Relaxed crystal structures

W6MoSe6S8 (R3), relaxed in r2SCAN+rVV10:
{"group": "R3", "cell": {"a": 8.536, "c": 19.236}, "sites": [["Mo", "3a", 0, 0, 0.0002], ["W", "9b", 0.2914, 0.8586, 0], ["W", "9b", 0.7128, 0.1456, 0.0001], ["Se", "9b", 0.1919, 0.2418, 0.0874], ["Se", "9b", 0.1919, 0.2409, 0.9129], ["S", "9b", 0.6192, 0.5228, 0.0806], ["S", "9b", 0.6195, 0.5225, 0.9194], ["S", "3a", 0, 0, 0.414], ["S", "3a", 0, 0, 0.2528]]}

Zn2Pt2W3MoS16 (Cmm2), relaxed in r2SCAN+rVV10:
{"group": "Cmm2", "cell": {"a": 7.374, "b": 7.373, "c": 22.536}, "sites": [["Mo", "2a", 0, 0, -0.0008], ["Pt", "2a", 0, 0, 0.1244], ["W", "2a", 0, 0, 0.2509], ["Zn", "2a", 0, 0, 0.3751], ["W", "2a", 0, 0, 0.4992], ["Pt", "2a", 0, 0, 0.6254], ["W", "2a", 0, 0, 0.7517], ["Zn", "2a", 0, 0, 0.8759], ["S", "4d", 0.2403, 0, 0.057], ["S", "4d", 0.2405, 0, 0.193], ["S", "4e", 0, 0.2426, 0.3083], ["S", "4d", 0.2426, 0, 0.4418], ["S", "4e", 0, 0.2404, 0.5572], ["S", "4e", 0, 0.2404, 0.6936], ["S", "4d", 0.2426, 0, 0.809], ["S", "4e", 0, 0.243, 0.9422]]}

Mg2Pt2W3MoS16 (Cmm2), relaxed in r2SCAN+rVV10:
{"group": "Cmm2", "cell": {"a": 7.398, "b": 7.396, "c": 23.406}, "sites": [["Mo", "2a", 0, 0, 0.0022], ["Pt", "2a", 0, 0, 0.1229], ["W", "2a", 0, 0, 0.2447], ["Mg", "2a", 0, 0, 0.3735], ["W", "2a", 0, 0, 0.5021], ["Pt", "2a", 0, 0, 0.6237], ["W", "2a", 0, 0, 0.7453], ["Mg", "2a", 0, 0, 0.874], ["S", "4d", 0.2394, 0, 0.0579], ["S", "4d", 0.2397, 0, 0.1889], ["S", "4e", 0, 0.2401, 0.3004], ["S", "4d", 0.2401, 0, 0.4464], ["S", "4e", 0, 0.2396, 0.558], ["S", "4e", 0, 0.2396, 0.6894], ["S", "4d", 0.2401, 0, 0.8009], ["S", "4e", 0, 0.2405, 0.9469]]}

Zn2Pd2W3MoS16 (Cmm2), relaxed in r2SCAN+rVV10:
{"group": "Cmm2", "cell": {"a": 7.385, "b": 7.385, "c": 22.598}, "sites": [["Mo", "2a", 0, 0, -0.0004], ["Pd", "2a", 0, 0, 0.1253], ["W", "2a", 0, 0, 0.2522], ["Zn", "2a", 0, 0, 0.3759], ["W", "2a", 0, 0, 0.4995], ["Pd", "2a", 0, 0, 0.6263], ["W", "2a", 0, 0, 0.753], ["Zn", "2a", 0, 0, 0.8768], ["S", "4d", 0.2388, 0, 0.0575], ["S", "4d", 0.239, 0, 0.1941], ["S", "4e", 0, 0.2425, 0.3093], ["S", "4d", 0.2426, 0, 0.4424], ["S", "4e", 0, 0.2388, 0.5577], ["S", "4e", 0, 0.2388, 0.6948], ["S", "4d", 0.2425, 0, 0.8101], ["S", "4e", 0, 0.2428, 0.9429]]}

W3MoS14 (P3m1), relaxed in r2SCAN+rVV10:
{"group": "P3m1", "cell": {"a": 6.412, "c": 10.085}, "sites": [["Mo", "1a", 0, 0, -0.0012], ["W", "3d", 0.5004, 0.4996, 0.0001], ["S", "1b", "1/3", "2/3", 0.153], ["S", "1b", "1/3", "2/3", 0.8474], ["S", "3d", 0.8336, 0.1664, 0.1536], ["S", "3d", 0.8324, 0.1676, 0.8459], ["S", "3d", 0.5005, 0.4995, 0.4547], ["S", "3d", 0.1662, 0.8338, 0.5415]]}

WMoTe4 (P-6m2), relaxed in r2SCAN+rVV10:
{"group": "P-6m2", "cell": {"a": 3.54, "c": 14.195}, "sites": [["W", "1a", 0, 0, 0], ["Mo", "1d", "1/3", "2/3", 0.5], ["Te", "2g", 0, 0, 0.3736], ["Te", "2h", "1/3", "2/3", 0.1267]]}
